Relaxed structures from a DFT study of these cases:
- an O vacancy with added H and F near the interface of amorphous HfO2 on amorphous InGa3Zn2O8
- an O vacancy near the interface of amorphous HfO2 on amorphous InGa3Zn2O8

They can include metastable forms and reference structures, such as a clean host or a free molecule. Learned potentials proposed many of the starting structures, and made any amorphous part.

A periodic cell (FGa30HHf40In10O159Zn20), relaxed in r2SCAN:
261
Lattice="11 0 0 0 11 0 0 0 25.96" pbc="T T T"
Ga 0.907 4.822 0.23
O 0.672 1.314 0.336
Ga 1.855 9.337 0.551
O 4.303 10.99 0.626
O 4.554 5.721 0.705
O 0.656 7.964 0.753
O 10.311 5.805 0.938
O 3.507 8.461 0.89
Zn 4.798 1.883 1.009
In 9.739 2.462 1.079
O 7.717 9.968 1.309
Zn 7.312 0.863 1.732
O 1.874 5.5 1.695
O 7.197 5.882 1.709
Zn 7.111 7.982 1.797
In 9.802 9.839 1.837
O 1.037 10.349 1.899
Ga 1.409 1.298 2.109
O 3.167 2.028 2.149
O 6.26 2.625 2.116
Zn 5.758 4.575 2.143
Ga 4.521 9.786 2.088
O 0.591 3.052 2.324
Ga 0.534 6.773 2.272
O 9.091 7.788 2.293
O 9.342 0.886 2.447
O 8.893 3.738 2.534
Ga 8.908 5.62 2.542
In 3.485 6.781 2.484
Zn 2.68 3.831 2.716
O 5.25 8.091 2.844
O 5.769 0.068 2.957
O 1.716 7.885 3.135
O 4.261 4.925 3.38
O 3.337 10.179 3.449
Zn 7.591 2.844 3.65
O 10.601 5.804 3.552
Zn 4.052 1.01 3.706
Ga 1.496 9.687 3.728
Ga 0.173 4.069 3.856
O 1.165 0.783 4.017
O 10.311 9.671 3.972
O 8.17 6.089 4.275
In 10.071 0.82 4.506
O 1.903 4.26 4.541
In 9.07 7.98 4.486
Ga 6.74 10.684 4.462
Ga 5.452 7.936 4.713
O 7.11 8.919 4.665
O 7.987 1.045 4.897
O 3.43 6.915 4.87
O 10.214 2.996 4.999
O 6.587 3.601 5.065
O 3.678 2.041 5.214
Ga 3.451 5.074 5.169
Ga 7.186 5.233 5.529
O 1.597 9.353 5.586
O 5.856 6.471 5.704
O 5.843 0.274 5.959
In 1.882 1.354 5.975
Zn 5.049 2.952 6.14
Ga 2.731 8.054 6.117
O 4.546 8.735 6.335
O 10.797 0.39 6.548
O 9.698 7.965 6.465
Ga 7.405 1.188 6.742
Zn 10.984 9.379 6.673
Ga 10.386 3.463 6.773
O 4.044 4.556 6.855
Ga 4.693 10.437 7.099
O 1.035 2.779 7.261
O 10.443 5.218 7.261
O 7.84 5.263 7.28
O 2.991 0.112 7.367
Zn 5.615 7.258 7.413
O 9.031 2.382 7.546
O 6.242 2.372 7.576
Ga 9.04 6.682 7.613
O 1.975 7.483 7.702
O 8.25 10.823 7.757
Ga 9.867 0.695 8.184
Zn 0.884 5.917 8.189
O 7.341 7.717 8.242
O 5.692 10.496 8.643
In 7.618 3.666 8.653
O 0.307 9.881 8.682
Ga 4.169 4.71 8.771
Ga 7.359 9.5 8.819
Ga 2.122 10.409 8.835
O 4.486 6.694 8.892
Zn 1.746 2.693 8.965
Zn 5.366 1.595 9.204
O 3.716 2.934 9.22
O 10.112 6.954 9.226
Ga 2.778 7.454 9.437
O 3.369 9.243 9.538
O 2.295 5.535 9.582
O 5.948 4.648 9.671
O 1.891 0.835 9.953
O 9.834 1.116 10.037
Ga 10.623 8.705 9.991
O 7.094 2.11 10.076
O 8.839 9.428 10.129
In 6.225 6.678 10.223
O 8.78 4.219 10.468
O 6.263 8.855 10.482
O 1.267 7.868 10.638
Ga 4.742 9.971 10.645
O 1.056 3.25 10.685
Ga 9.441 5.947 10.679
O 4.752 0.788 10.864
Zn 0.414 0.391 11.045
Ga 8.217 0.993 10.989
In 3.186 2.06 11.255
Ga 1.731 4.92 11.311
O 8.054 6.942 11.253
Zn 7.099 3.518 11.521
Ga 7.787 8.896 11.623
O 10.849 5.395 11.733
In 10.222 3.111 11.792
O 3.325 4.07 11.852
O 4.972 6.635 11.935
O 10.972 9.604 11.885
O 7.486 10.773 12.147
O 4.263 9.413 12.348
O 8.28 2.16 12.525
Ga 1.045 8.104 12.518
Ga 4.639 5.016 12.613
O 10.863 1.276 12.678
O 1.957 6.351 12.88
O 2.591 1.083 12.997
O 6.091 3.975 13.039
Zn 5.452 8.124 13.124
O 7.323 8.437 13.334
O 0.858 3.704 13.36
Zn 10.257 10.559 13.389
O 10.493 7.461 13.542
Zn 3.257 10.361 13.572
F 9.345 4.429 13.828
Hf 0.17 5.55 13.869
Hf 7.196 0.807 13.996
O 1.989 8.65 14.119
Hf 1.239 1.938 14.2
Zn 8.858 8.057 14.294
O 4.247 5.201 14.494
O 8.762 10.633 14.611
Hf 3.102 6.916 14.708
O 5.436 1.868 14.805
O 4.861 7.9 14.974
Hf 5.668 3.888 15.106
O 0.416 10.97 15.132
O 6.127 10.478 15.244
O 10.537 2.369 15.325
O 1.547 5.704 15.347
O 8.035 2.042 15.422
O 3.128 10.633 15.495
O 2.473 2.619 15.613
O 7.289 4.895 15.676
O 10.024 5.771 15.808
H 9.298 6.43 15.843
Hf 9.1 3.787 15.928
Hf 9.66 0.766 16.07
O 8.12 7.823 16.072
Hf 1.476 9.505 16.158
Hf 4.71 0.592 16.283
Hf 6.209 8.697 16.345
O 2.635 7.642 16.603
O 10.973 8.046 16.723
O 5.353 3.897 17.113
O 0.131 3.969 17.125
Hf 0.811 6.227 17.173
Hf 1.988 3.069 17.421
O 4.842 9.713 17.546
O 10.127 10.328 17.474
O 5.538 7.141 17.56
O 6.097 1.123 17.678
O 9.512 1.82 17.847
O 8.5 4.203 17.759
Hf 6.852 5.52 17.81
Hf 9.146 8.446 17.807
O 3.593 1.757 17.9
O 7.456 9.59 17.913
O 2.18 9.996 17.912
O 2.348 4.97 18.036
Hf 3.687 8.078 18.402
O 1.068 1.612 18.521
O 8.265 6.767 18.649
Hf 5.36 2.751 18.846
Hf 10.14 3.598 18.933
O 10.806 5.713 18.915
O 1.693 7.497 19.007
Hf 10.265 0.42 19.184
Hf 6.619 10.971 19.315
Hf 2.782 0.396 19.351
O 6.174 4.675 19.466
O 10.172 8.367 19.565
O 3.9 6.469 19.708
O 7.047 2.045 19.832
O 4.753 0.888 19.995
Hf 1.86 5.628 19.986
O 3.462 9.404 20.033
O 8.547 10.764 20.096
O 0.913 3.809 20.195
O 0.883 10.707 20.197
O 8.943 4.47 20.283
O 9.992 2.042 20.444
O 4.235 3.409 20.43
Hf 9.502 6.446 20.46
Hf 0.963 8.722 20.577
O 6.275 9.757 20.967
O 2.445 1.557 21.091
Hf 4.8 5.3 21.208
Hf 7.658 3.261 21.325
O 0.459 6.718 21.288
O 8.118 7.662 21.301
Hf 0.652 2.267 21.547
O 2.726 5.556 21.784
Hf 8.239 9.6 21.828
Hf 4.468 9.017 21.868
Hf 4.264 1.992 22.033
O 6.69 4.89 22.005
O 5.378 7.162 22.014
O 10.386 9.419 21.954
O 2.365 8.393 22.098
O 9.187 5.693 22.446
O 6.275 2.118 22.49
O 4.274 10.936 22.5
O 4.309 3.96 22.91
O 8.742 2.821 22.954
Hf 7.309 6.665 22.965
O 0.519 3.489 23.089
Hf 1.694 6.734 23.123
O 0.508 0.923 23.203
O 7.333 8.682 23.494
O 8.787 10.74 23.484
Hf 10.778 10.132 23.787
Hf 9.68 4.399 23.913
O 3.208 1.691 23.986
O 0.387 8.168 23.959
O 4.343 8.897 23.999
Hf 7.133 2.176 24.417
O 3.176 6.358 24.4
O 0.368 5.764 24.514
O 5.866 5.95 24.46
Hf 3.959 10.831 24.547
O 6.109 0.276 24.64
Hf 1.313 2.192 24.66
O 8.565 6.454 24.714
Hf 4.202 4.477 24.817
O 1.938 10.246 24.913
O 8.082 3.875 25.115
Hf 7.567 9.976 25.158
O 5.458 2.968 25.379
Hf 10.244 7.336 25.413
Hf 4.707 7.445 25.385
O 10.722 3.477 25.505
O 2.377 3.818 25.461
O 9.678 9.391 25.513
O 8.241 1.215 25.842
Zn 7.241 5.444 25.834
O 6.372 8.375 25.929

A periodic cell (FGa30HHf40In10O159Zn20, charge +2), relaxed in r2SCAN:
261
Lattice="11 0 0 0 11 0 0 0 25.96" pbc="T T T"
O 6.31 8.392 0.003
Ga 0.88 4.851 0.207
O 0.629 1.327 0.371
Ga 1.825 9.361 0.552
O 4.526 5.743 0.72
O 4.286 10.989 0.652
O 0.575 8.032 0.805
O 10.286 5.837 0.949
O 3.465 8.463 0.906
Zn 4.769 1.888 0.994
In 9.734 2.445 1.095
O 7.704 9.959 1.334
Zn 7.287 0.853 1.736
O 1.844 5.507 1.694
O 7.186 5.877 1.719
Zn 7.091 7.976 1.796
In 9.792 9.821 1.842
O 1.035 10.363 1.936
Ga 1.401 1.296 2.125
O 6.223 2.623 2.142
Zn 5.722 4.578 2.084
Ga 4.506 9.778 2.093
O 3.156 2.025 2.176
Ga 0.515 6.779 2.277
O 9.055 7.785 2.341
O 0.591 3.036 2.376
O 9.336 0.868 2.474
Ga 8.902 5.614 2.538
In 3.472 6.771 2.459
O 8.896 3.729 2.555
Zn 2.641 3.838 2.704
O 5.235 8.08 2.857
O 5.774 0.058 2.987
O 1.713 7.863 3.166
O 4.25 4.904 3.373
O 3.345 10.169 3.476
Zn 7.555 2.873 3.626
O 10.595 5.798 3.565
Zn 4.054 1.011 3.701
Ga 1.507 9.672 3.733
Ga 0.171 4.07 3.882
O 10.305 9.65 4.003
O 1.171 0.762 4.062
O 8.179 6.053 4.301
In 10.082 0.803 4.505
In 9.063 7.952 4.499
Ga 6.745 10.65 4.477
O 1.905 4.262 4.573
Ga 5.454 7.878 4.708
O 7.102 8.885 4.699
O 8.018 0.976 4.941
O 3.476 6.9 4.871
O 10.24 2.966 5.026
O 6.627 3.546 5.122
Ga 3.474 5.05 5.156
O 3.689 1.984 5.258
Ga 7.213 5.192 5.557
O 1.62 9.342 5.599
O 5.886 6.432 5.721
O 5.869 0.246 5.987
In 1.902 1.277 6.002
Ga 2.758 8.041 6.099
Zn 5.074 2.893 6.16
O 4.571 8.7 6.343
O 9.722 7.913 6.477
O 10.815 0.344 6.569
Zn 0.001 9.336 6.667
Ga 7.446 1.128 6.763
Ga 10.429 3.406 6.792
O 4.083 4.523 6.838
Ga 4.732 10.39 7.113
O 1.054 2.686 7.306
O 7.904 5.202 7.299
O 10.499 5.157 7.276
O 3.031 0.052 7.392
Zn 5.646 7.247 7.407
O 6.293 2.323 7.597
O 9.077 2.329 7.574
Ga 9.094 6.622 7.626
O 2.036 7.447 7.69
O 8.293 10.779 7.799
Ga 9.915 0.645 8.206
Zn 0.931 5.905 8.169
O 7.38 7.653 8.253
O 5.747 10.398 8.642
In 7.678 3.605 8.68
Ga 4.229 4.674 8.742
O 0.38 9.808 8.667
O 4.54 6.66 8.889
Ga 7.427 9.433 8.853
Ga 2.178 10.354 8.869
Zn 1.766 2.643 9.005
Zn 5.457 1.536 9.2
O 3.758 2.905 9.193
O 10.185 6.885 9.227
Ga 2.841 7.414 9.422
O 2.353 5.482 9.536
O 6.003 4.619 9.622
O 3.432 9.195 9.571
O 1.926 0.785 9.961
O 9.932 1.035 10.047
Ga 10.694 8.657 9.991
O 7.171 2.046 10.108
O 8.919 9.338 10.114
In 6.315 6.65 10.184
O 8.863 4.14 10.46
O 6.403 8.836 10.516
O 1.335 7.804 10.615
Ga 9.541 5.851 10.687
Ga 4.844 9.912 10.652
O 4.818 0.734 10.813
O 1.157 3.166 10.771
Ga 8.322 0.939 10.999
Zn 0.499 0.339 11.124
In 3.282 2.047 11.204
O 8.14 6.847 11.204
Ga 1.822 4.9 11.265
Zn 7.22 3.492 11.561
O 10.961 5.265 11.711
Ga 7.948 8.79 11.673
O 3.393 4.048 11.838
O 10.993 9.542 11.832
In 10.333 3.047 11.943
O 5.082 6.637 11.89
O 7.772 10.695 12.238
O 4.48 9.378 12.377
O 8.394 2.133 12.506
Ga 1.087 8.055 12.496
Ga 4.719 5.022 12.552
O 10.922 1.148 12.796
O 2.032 6.288 12.845
O 2.742 0.993 12.874
O 6.137 3.962 13.014
Zn 5.673 8.068 13.142
O 10.564 7.386 13.412
O 7.577 8.265 13.384
Zn 10.103 10.338 13.387
O 0.729 3.477 13.641
F 9.302 4.492 13.65
Zn 3.421 10.285 13.569
Hf 0.251 5.477 13.853
O 2.096 8.651 14.037
Hf 7.391 0.875 14.057
Hf 1.406 1.569 14.211
O 4.229 5.203 14.4
Zn 8.93 7.478 14.51
Hf 3.138 6.939 14.679
O 8.77 10.695 14.8
O 5.713 1.93 14.885
H 2.796 3.789 14.905
O 4.906 7.879 14.927
O 0.319 10.689 14.948
Hf 5.635 3.937 15.109
O 6.093 10.494 15.153
O 2.938 0.006 15.349
O 8.541 2.214 15.282
O 2.835 2.915 15.332
O 1.64 5.661 15.336
O 7.213 5.048 15.606
O 10.065 5.883 15.558
Hf 9.017 4.136 15.875
O 0.563 1.839 16.06
Hf 1.457 9.466 16.129
Hf 9.849 0.815 16.169
O 7.998 7.844 16.163
Hf 4.724 0.595 16.257
Hf 6.18 8.759 16.321
O 2.622 7.707 16.546
O 10.928 8.105 16.705
O 10.911 4.046 17.001
O 5.341 3.985 17.091
Hf 0.636 6.197 17.058
Hf 1.798 2.986 17.243
O 4.705 9.799 17.378
O 5.446 7.239 17.575
O 10.037 10.375 17.557
O 6.029 1.194 17.672
O 8.389 4.285 17.718
O 3.478 1.813 17.776
Hf 6.767 5.639 17.838
Hf 9.053 8.497 17.81
O 2.082 10.134 17.839
O 9.485 1.839 17.926
O 2.121 4.862 17.995
O 7.346 9.644 17.961
Hf 3.618 8.11 18.392
O 1.028 1.825 18.721
O 8.172 6.838 18.71
Hf 5.27 2.833 18.819
Hf 10.055 3.647 18.927
O 10.706 5.767 18.857
O 1.632 7.556 18.98
Hf 6.55 0.053 19.344
Hf 2.694 0.493 19.324
Hf 10.158 0.465 19.292
O 6.046 4.774 19.446
O 3.804 6.464 19.633
O 10.091 8.407 19.573
O 6.951 2.128 19.832
O 4.662 0.948 19.946
Hf 1.772 5.667 19.921
O 3.441 9.457 19.975
O 8.82 4.514 20.229
O 0.837 10.74 20.179
O 8.449 10.833 20.158
O 0.709 3.956 20.319
O 4.167 3.438 20.424
O 9.879 2.104 20.51
Hf 9.434 6.473 20.457
Hf 0.884 8.75 20.553
O 6.207 9.807 20.971
O 2.387 1.601 21.13
Hf 4.727 5.336 21.176
O 0.389 6.767 21.272
O 8.073 7.688 21.337
Hf 7.629 3.277 21.354
Hf 0.598 2.343 21.547
O 2.659 5.596 21.734
Hf 4.402 9.057 21.846
Hf 8.153 9.624 21.859
Hf 4.209 2.032 22.035
O 6.621 4.907 21.99
O 5.311 7.194 21.985
O 10.311 9.473 21.951
O 2.318 8.428 22.061
O 9.117 5.666 22.44
O 6.229 2.145 22.513
O 4.229 10.971 22.503
O 4.24 3.991 22.901
O 8.698 2.824 22.995
Hf 7.247 6.669 22.956
O 0.485 3.505 23.14
Hf 1.656 6.765 23.087
O 0.452 0.953 23.22
O 7.247 8.699 23.514
O 8.717 10.76 23.514
Hf 10.716 10.168 23.778
Hf 9.645 4.411 23.926
O 3.18 1.721 24.012
O 0.362 8.208 23.958
O 4.29 8.923 23.994
Hf 7.105 2.199 24.435
O 3.125 6.371 24.393
O 0.335 5.796 24.512
O 5.817 5.974 24.463
Hf 3.936 10.86 24.549
O 6.077 0.3 24.674
Hf 1.276 2.194 24.673
O 8.529 6.509 24.71
Hf 4.153 4.491 24.803
O 1.918 10.292 24.94
O 8.038 3.912 25.125
Hf 7.52 9.974 25.174
O 5.42 3 25.404
Hf 10.219 7.362 25.4
Hf 4.654 7.47 25.362
O 10.688 3.499 25.536
O 2.344 3.83 25.48
O 9.635 9.412 25.524
Zn 7.211 5.493 25.825
O 8.204 1.251 25.891

A periodic cell (FGa30HHf40In10O159Zn20, charge +2), relaxed in r2SCAN:
261
Lattice="11 0 0 0 11 0 0 0 25.96" pbc="T T T"
O 6.295 8.4 -0.002
Ga 0.879 4.845 0.19
O 0.641 1.325 0.377
Ga 1.823 9.361 0.55
O 4.529 5.738 0.716
O 4.3 10.977 0.653
O 0.531 8.068 0.83
O 10.292 5.835 0.938
O 3.457 8.453 0.902
Zn 4.783 1.878 0.981
In 9.756 2.424 1.094
O 7.721 9.949 1.316
Zn 7.301 0.838 1.727
O 1.847 5.503 1.675
O 7.192 5.861 1.708
Zn 7.095 7.965 1.779
In 9.807 9.798 1.835
O 1.054 10.363 1.943
Ga 1.419 1.285 2.13
O 6.233 2.608 2.131
Zn 5.727 4.566 2.066
Ga 4.516 9.762 2.089
O 3.173 2.016 2.172
Ga 0.525 6.772 2.27
O 9.047 7.771 2.34
O 0.607 3.022 2.383
O 9.348 0.849 2.476
O 8.915 3.72 2.538
Ga 8.913 5.607 2.521
In 3.482 6.755 2.453
Zn 2.644 3.831 2.691
O 5.242 8.063 2.851
O 5.796 0.04 2.991
O 1.731 7.847 3.159
O 4.26 4.886 3.364
O 3.364 10.154 3.479
Zn 7.568 2.876 3.599
O 10.609 5.789 3.556
Zn 4.08 1 3.685
Ga 1.526 9.652 3.732
Ga 0.183 4.061 3.886
O 10.323 9.625 4.004
O 1.188 0.743 4.068
O 8.195 6.028 4.29
In 10.103 0.786 4.507
In 9.075 7.928 4.495
Ga 6.766 10.622 4.479
O 1.921 4.245 4.568
Ga 5.465 7.851 4.702
O 7.113 8.854 4.697
O 3.486 6.873 4.875
O 8.052 0.923 4.968
O 10.246 2.954 5.025
O 6.647 3.521 5.105
Ga 3.495 5.022 5.153
O 3.722 1.939 5.263
Ga 7.233 5.165 5.543
O 1.636 9.312 5.6
O 5.9 6.4 5.71
O 5.912 0.192 6.012
In 1.933 1.229 6
Zn 5.109 2.854 6.148
Ga 2.77 8.008 6.109
O 4.587 8.66 6.351
O 9.741 7.88 6.475
O 10.842 0.326 6.587
Zn 0.002 9.321 6.648
Ga 7.496 1.064 6.785
Ga 10.466 3.367 6.793
O 4.116 4.486 6.832
Ga 4.755 10.347 7.118
O 1.109 2.675 7.278
O 10.529 5.119 7.288
O 7.93 5.168 7.282
O 3.054 0.002 7.393
Zn 5.67 7.209 7.399
O 6.334 2.281 7.577
O 9.139 2.283 7.604
Ga 9.131 6.577 7.621
O 2.055 7.419 7.708
O 8.343 10.75 7.864
Zn 0.952 5.872 8.197
Ga 9.985 0.603 8.271
O 7.408 7.61 8.25
In 7.709 3.56 8.646
Ga 4.272 4.631 8.735
O 0.373 9.797 8.666
O 5.764 10.35 8.657
O 4.568 6.609 8.882
Ga 7.461 9.382 8.867
Ga 2.187 10.305 8.863
Zn 1.835 2.599 8.967
Zn 5.477 1.501 9.184
O 3.811 2.859 9.175
O 10.212 6.844 9.236
Ga 2.867 7.369 9.438
O 6.047 4.566 9.627
O 2.369 5.46 9.572
O 3.441 9.153 9.59
O 1.943 0.756 9.918
Ga 10.715 8.648 10.001
O 9.991 1.029 10.141
O 7.211 1.969 10.062
O 8.954 9.291 10.14
In 6.352 6.607 10.17
O 8.889 4.086 10.411
O 6.453 8.787 10.505
O 1.324 7.79 10.624
Ga 4.892 9.874 10.629
O 1.231 3.115 10.74
Ga 9.578 5.793 10.683
O 4.868 0.703 10.825
Ga 8.315 0.843 10.998
In 3.306 1.982 11.201
O 8.172 6.777 11.209
Zn 0.726 0.319 11.323
Ga 1.868 4.831 11.303
Zn 7.182 3.402 11.506
In 10.309 2.9 11.696
O 10.942 5.095 11.74
Ga 7.979 8.716 11.696
O 3.487 3.983 11.792
O 5.088 6.623 11.854
O 0.025 9.553 11.895
O 7.818 10.601 12.251
O 4.576 9.333 12.355
O 8.325 2.06 12.484
Ga 4.768 5.005 12.52
Ga 1.063 8.005 12.496
O 2.584 0.73 12.697
O 2.039 6.208 12.811
O 10.954 1.274 12.886
O 6.226 4.016 12.995
Zn 5.702 7.997 13.163
O 10.558 7.267 13.369
O 7.601 8.172 13.4
Zn 10.071 10.439 13.36
Zn 3.424 10.108 13.53
O 1.397 3.504 13.625
H 2.293 3.804 13.844
F 9.766 3.955 13.791
Hf 0.255 5.425 13.853
O 2.069 8.555 14.015
Hf 7.324 0.844 14.059
Hf 1.593 1.367 14.338
O 4.232 5.171 14.359
Zn 8.882 7.355 14.571
Hf 3.139 6.89 14.687
O 5.647 1.964 14.791
O 8.752 10.679 14.782
O 4.876 7.881 14.928
O 0.337 10.685 14.99
Hf 5.666 3.953 15.079
O 5.992 10.561 15.153
O 8.377 2.157 15.328
O 1.609 5.651 15.345
O 2.923 10.797 15.291
O 2.996 2.381 15.517
O 9.991 5.82 15.489
O 7.281 5.016 15.576
O 0.366 2.059 15.837
Hf 9.029 4.029 15.945
Hf 9.818 0.826 16.119
Hf 4.559 0.805 16.195
O 7.913 7.837 16.192
Hf 1.406 9.39 16.164
Hf 6.107 8.856 16.346
O 2.607 7.676 16.549
O 10.867 8.044 16.688
O 10.909 4.099 17.039
Hf 1.793 2.962 17.148
O 5.354 4 17.056
Hf 0.626 6.164 17.083
O 4.651 9.828 17.439
O 10.034 10.371 17.505
O 5.944 1.213 17.621
O 5.422 7.264 17.579
O 8.383 4.296 17.762
Hf 6.772 5.675 17.813
Hf 9.015 8.504 17.795
O 2.024 10.132 17.83
O 3.46 1.863 17.917
O 9.463 1.862 17.875
O 7.329 9.684 17.93
O 2.134 4.834 17.976
Hf 3.613 8.12 18.382
O 0.988 1.781 18.587
O 8.173 6.846 18.72
Hf 5.252 2.862 18.803
O 10.713 5.757 18.894
Hf 10.07 3.647 18.95
O 1.617 7.534 18.953
Hf 10.14 0.461 19.236
Hf 6.505 0.071 19.303
Hf 2.687 0.488 19.335
O 6.038 4.811 19.42
O 10.093 8.42 19.549
O 3.793 6.475 19.643
O 6.937 2.14 19.789
Hf 1.781 5.647 19.913
O 4.663 0.945 19.979
O 3.361 9.46 19.986
O 8.426 10.839 20.119
O 0.801 10.767 20.18
O 0.737 3.913 20.309
O 8.848 4.517 20.271
O 4.185 3.45 20.433
O 9.883 2.09 20.472
Hf 9.438 6.49 20.468
Hf 0.895 8.758 20.526
O 6.182 9.799 20.927
O 2.378 1.607 21.105
Hf 4.729 5.35 21.172
Hf 7.606 3.279 21.329
O 0.398 6.775 21.262
O 8.058 7.697 21.326
Hf 0.579 2.305 21.547
O 2.655 5.588 21.732
Hf 4.389 9.06 21.839
Hf 8.131 9.637 21.823
O 10.295 9.456 21.936
Hf 4.212 2.03 22.02
O 6.628 4.918 21.977
O 5.301 7.202 21.988
O 2.308 8.432 22.064
O 6.229 2.142 22.5
O 9.126 5.71 22.47
O 4.227 10.97 22.502
O 4.248 3.989 22.898
O 8.708 2.818 22.95
Hf 7.241 6.687 22.959
O 0.487 3.486 23.129
Hf 1.654 6.768 23.076
O 0.452 0.938 23.219
O 7.211 8.721 23.484
O 8.703 10.764 23.487
Hf 10.697 10.155 23.755
Hf 9.662 4.388 23.89
O 3.181 1.718 24.005
O 0.37 8.209 23.961
O 4.281 8.921 23.987
Hf 7.111 2.199 24.421
O 3.117 6.365 24.392
O 0.328 5.79 24.499
O 5.808 5.975 24.455
Hf 3.939 10.858 24.547
O 6.081 0.307 24.673
Hf 1.282 2.18 24.671
O 8.493 6.586 24.732
Hf 4.154 4.486 24.794
O 1.928 10.298 24.945
O 8.034 3.935 25.066
Hf 7.518 9.966 25.154
O 5.429 2.999 25.397
Hf 10.215 7.358 25.391
Hf 4.645 7.468 25.353
O 10.685 3.492 25.526
O 2.342 3.822 25.471
O 9.627 9.415 25.497
Zn 7.214 5.497 25.809
O 8.215 1.27 25.884
